Relaxed structures from a DFT study of Ru at the coincidence interface of Rh(111) with β-Si3N4(0001)

They can include metastable forms and reference structures, such as a clean host or a free molecule. Learned potentials proposed many of the starting structures, and made any amorphous part.

A slab (N96Rh125RuSi72, net moment 2.2 μB), relaxed in r2SCAN with the first 67 atoms held:
294
Lattice="13.4368 0 0 -6.7184 11.6366 0 0 0 34" pbc="T T F"
N 11.208 1.063 15.329
N 2.041 1.396 15.323
N 6.912 1.42 15.329
N 4.489 4.951 15.323
N 0.187 5.293 15.323
N 8.804 5.268 15.328
N -2.246 8.872 15.328
N 6.876 9.137 15.328
N 2.033 9.157 15.329
Si 5.164 1.599 15.392
Si -1.199 2.487 15.392
Si 9.484 3.669 15.429
Si -1.53 5.523 15.445
Si 5.546 6.323 15.445
Si 2.751 7.554 15.392
Si 5.152 9.348 15.429
Si -1.201 10.26 15.429
Si -4.018 11.432 15.445
N -2.229 3.907 15.501
N 4.496 7.736 15.501
N -2.269 11.634 15.501
N 2.239 3.88 16.629
N 8.957 0.001 16.717
Si 1.521 2.249 16.732
N -0.155 2.424 16.71
N 4.697 2.535 16.71
Si 4.01 4.074 16.732
Si 1.185 5.317 16.732
N 2.175 6.682 16.71
N -4.48 7.759 16.713
Si 10.708 0.245 16.761
Si 7.87 1.396 16.761
N 9.006 2.753 16.848
Si 8.342 6.039 16.802
N 6.59 6.101 16.846
N -1.86 6.539 16.846
Si -2.683 8.087 16.802
Si 7.775 9.151 16.802
Si 1.574 9.999 16.761
N 4.597 10.22 16.848
N -0.169 10.304 16.848
N -4.733 10.638 16.846
Rh 6.217 4.757 18.527
Rh -0.51 6.887 18.527
Rh -5.709 11.633 18.527
Rh 10.272 2.327 18.563
Rh 8.904 4.658 18.646
Rh -1.767 9.263 18.646
Rh 3.595 9.336 18.563
Rh 6.298 9.356 18.646
Rh -0.433 11.614 18.563
Rh -0.466 2.344 18.696
Rh 4.921 2.306 18.696
Rh 2.261 6.99 18.696
Rh 3.647 0.03 18.823
Rh 8.957 0.001 18.842
Rh 11.728 0.05 18.779
Rh 7.529 2.376 18.779
Rh -1.799 4.586 18.823
Rh -3.114 6.835 18.813
Rh 4.869 7.025 18.823
Rh 7.474 7.038 18.813
Rh 0.896 9.214 18.779
Rh -4.362 9.404 18.813
Rh 2.267 2.317 18.878
Rh 0.871 4.637 18.878
Rh 3.578 4.686 18.878
Ru -4.409 9.122 5.851
N 11.201 3.854 6.496
N 4.531 7.755 6.494
N -2.28 11.632 6.5
N 11.187 1.02 6.688
N 1.957 1.26 6.715
N 6.902 1.389 6.72
N 4.465 4.907 6.696
N 0.224 5.286 6.69
N 8.754 5.295 6.698
N -2.405 8.857 6.68
N 2.06 9.165 6.689
N 7.019 9.23 6.682
Si -4.132 11.372 6.728
Si 12.029 2.361 6.937
Si 9.513 3.899 6.946
Si -1.353 5.292 6.948
Si 2.823 7.781 6.944
Si 5.403 9.213 6.918
Si -1.475 10.206 6.928
Si 5.31 1.404 6.957
Si 5.295 6.247 6.951
Si 1.554 2.195 8.023
Si 1.22 5.257 8.049
N 8.939 7.748 8.049
Si 1.524 10.013 8.044
Si 10.699 0.171 8.056
Si 7.913 1.398 8.059
N 2.236 3.837 8.058
Si 3.97 4.037 8.06
Si 8.231 6.121 8.069
N -2.041 6.304 8.15
N 2.302 6.688 8.146
Si -2.746 7.92 8.101
N -0.263 10.174 8.127
N 2.234 11.614 8.081
N 4.66 2.412 8.17
N -0.231 2.493 8.155
N 9.001 2.82 8.159
N 6.482 6.381 8.165
Si 7.949 9.229 8.178
N 4.716 10.164 8.151
N -4.457 10.595 8.303
N 11.223 0.985 9.574
N 1.986 1.432 9.599
N 6.968 1.454 9.583
Si 5.217 1.608 9.63
Si -1.2 2.427 9.616
Si 9.437 3.697 9.632
N -2.238 3.878 9.555
N 4.503 4.865 9.576
N 0.25 5.34 9.572
N 8.686 5.292 9.583
Si -1.495 5.485 9.637
Si 5.499 6.302 9.641
Si 2.704 7.573 9.62
N 4.469 7.744 9.562
N -2.211 8.736 9.578
N 1.964 9.165 9.569
N 6.94 9.192 9.62
Si 5.197 9.351 9.645
Si -1.212 10.188 9.629
N -2.218 11.629 9.588
Si -3.993 11.492 9.662
Si 10.701 0.182 11.022
Si 7.926 1.412 11.025
Si 1.53 2.278 11.023
N -0.228 2.453 11.046
N 2.241 3.884 11.034
Si 3.986 4.06 11.025
Si 1.205 5.295 11.024
Si 8.242 6.15 11.031
N 2.231 6.726 11.046
N -4.48 7.758 11.017
Si -2.733 7.937 11.036
Si 1.529 10.025 11.018
N 2.239 11.629 11.026
N 4.715 2.457 11.052
N 8.958 2.845 11.059
N -2.009 6.333 11.058
N 6.491 6.323 11.061
Si 7.929 9.189 11.057
N -0.225 10.194 11.051
N 4.699 10.206 11.06
N -4.48 10.612 11.094
N 11.214 1.02 12.467
N 1.997 1.415 12.476
N 6.946 1.439 12.47
Si 5.192 1.606 12.497
Si -1.203 2.458 12.492
Si 9.452 3.691 12.511
N -2.241 3.882 12.509
N 4.501 4.903 12.47
N 0.22 5.326 12.468
N 8.72 5.291 12.474
Si -1.529 5.489 12.52
Si 5.52 6.332 12.521
Si 2.731 7.569 12.493
N 4.482 7.753 12.509
N -2.222 8.783 12.473
N 1.999 9.169 12.467
N 6.937 9.196 12.488
Si 5.187 9.36 12.516
Si -1.204 10.22 12.509
Si -3.993 11.451 12.535
N -2.24 11.635 12.522
N 8.958 -0.001 13.935
Si 10.706 0.185 13.912
Si 7.924 1.422 13.913
Si 1.523 2.272 13.911
N -0.228 2.454 13.921
N 4.71 2.459 13.923
N 2.239 3.882 13.924
Si 3.991 4.066 13.91
Si 1.202 5.304 13.909
Si 8.259 6.145 13.925
N 2.235 6.729 13.921
N -4.478 7.759 13.936
Si -2.732 7.96 13.925
Si 7.911 9.172 13.932
Si 1.525 10.029 13.91
N 8.962 2.843 13.953
N 6.509 6.318 13.96
N -2.009 6.357 13.959
N -0.224 10.217 13.95
N 4.696 10.211 13.954
N -4.502 10.599 13.971
Rh 11.618 1.544 20.849
Rh 2.249 8.556 20.849
Rh 0.89 1.524 20.923
Rh 6.286 1.526 20.85
Rh 4.948 3.885 20.922
Rh 0.877 6.218 20.921
Rh 8.922 6.186 20.914
Rh -3.104 8.508 20.913
Rh 4.916 8.554 20.949
Rh 7.617 8.569 20.913
Rh 3.631 1.54 20.979
Rh 8.952 1.556 20.959
Rh -0.479 3.837 20.98
Rh 2.238 3.872 21.032
Rh 7.598 3.89 20.963
Rh 10.287 3.852 20.952
Rh -1.786 6.184 20.963
Rh 3.565 6.249 20.98
Rh 6.25 6.205 20.964
Rh -0.453 8.508 20.964
Rh 0.889 10.849 20.958
Rh -4.467 10.873 20.963
Rh -1.767 10.855 20.953
Rh 3.593 10.857 20.961
Rh 6.292 10.863 20.966
Rh -0.441 0.772 23.133
Rh 2.244 0.773 23.149
Rh 4.942 0.772 23.14
Rh 7.616 0.775 23.129
Rh 10.303 0.767 23.128
Rh 6.266 3.104 23.134
Rh 8.947 3.105 23.144
Rh 11.637 3.083 23.143
Rh -0.449 5.42 23.149
Rh 4.921 5.428 23.149
Rh 10.289 5.416 23.131
Rh 0.89 7.746 23.134
Rh 3.574 7.767 23.14
Rh 6.268 7.768 23.129
Rh 8.957 7.752 23.093
Rh -3.122 10.074 23.132
Rh -0.45 10.068 23.144
Rh 2.234 10.079 23.13
Rh 4.938 10.086 23.145
Rh 0.886 3.099 23.166
Rh 3.585 3.09 23.167
Rh 2.244 5.434 23.165
Rh 7.595 5.434 23.152
Rh -1.791 7.733 23.152
Rh -5.806 10.091 23.155
Rh -0.458 2.318 25.312
Rh 2.241 2.321 25.339
Rh 4.934 2.316 25.312
Rh 7.611 2.317 25.324
Rh 10.294 2.318 25.305
Rh -1.798 4.644 25.324
Rh 0.894 4.646 25.338
Rh 3.58 4.65 25.337
Rh 6.268 4.643 25.323
Rh 8.954 4.648 25.319
Rh -3.144 6.972 25.299
Rh -0.443 6.977 25.324
Rh 2.241 6.987 25.311
Rh 4.925 6.983 25.324
Rh 7.614 6.986 25.298
Rh -4.472 9.298 25.3
Rh -1.789 9.3 25.32
Rh 0.9 9.304 25.324
Rh 3.584 9.31 25.304
Rh 6.272 9.305 25.32
Rh -5.828 11.635 25.324
Rh -3.129 11.627 25.325
Rh -0.444 11.628 25.304
Rh 2.239 11.63 25.312
Rh 4.924 11.635 25.324
Rh 0.895 1.548 27.476
Rh 3.587 1.544 27.479
Rh 6.271 1.544 27.472
Rh 8.955 1.545 27.471
Rh 11.64 1.551 27.471
Rh -0.455 3.874 27.481
Rh 2.239 3.877 27.493
Rh 4.927 3.876 27.475
Rh 7.612 3.878 27.478
Rh 10.298 3.877 27.476
Rh -1.791 6.206 27.461
Rh 0.896 6.205 27.474
Rh 3.584 6.209 27.479
Rh 6.272 6.202 27.461
Rh 8.956 6.206 27.46
Rh -3.139 8.528 27.462
Rh -0.449 8.529 27.479
Rh 2.243 8.533 27.471
Rh 4.927 8.532 27.476
Rh 7.617 8.529 27.463
Rh -4.483 10.858 27.462
Rh -1.791 10.856 27.476
Rh 0.899 10.858 27.471
Rh 3.581 10.862 27.472
Rh 6.271 10.859 27.478
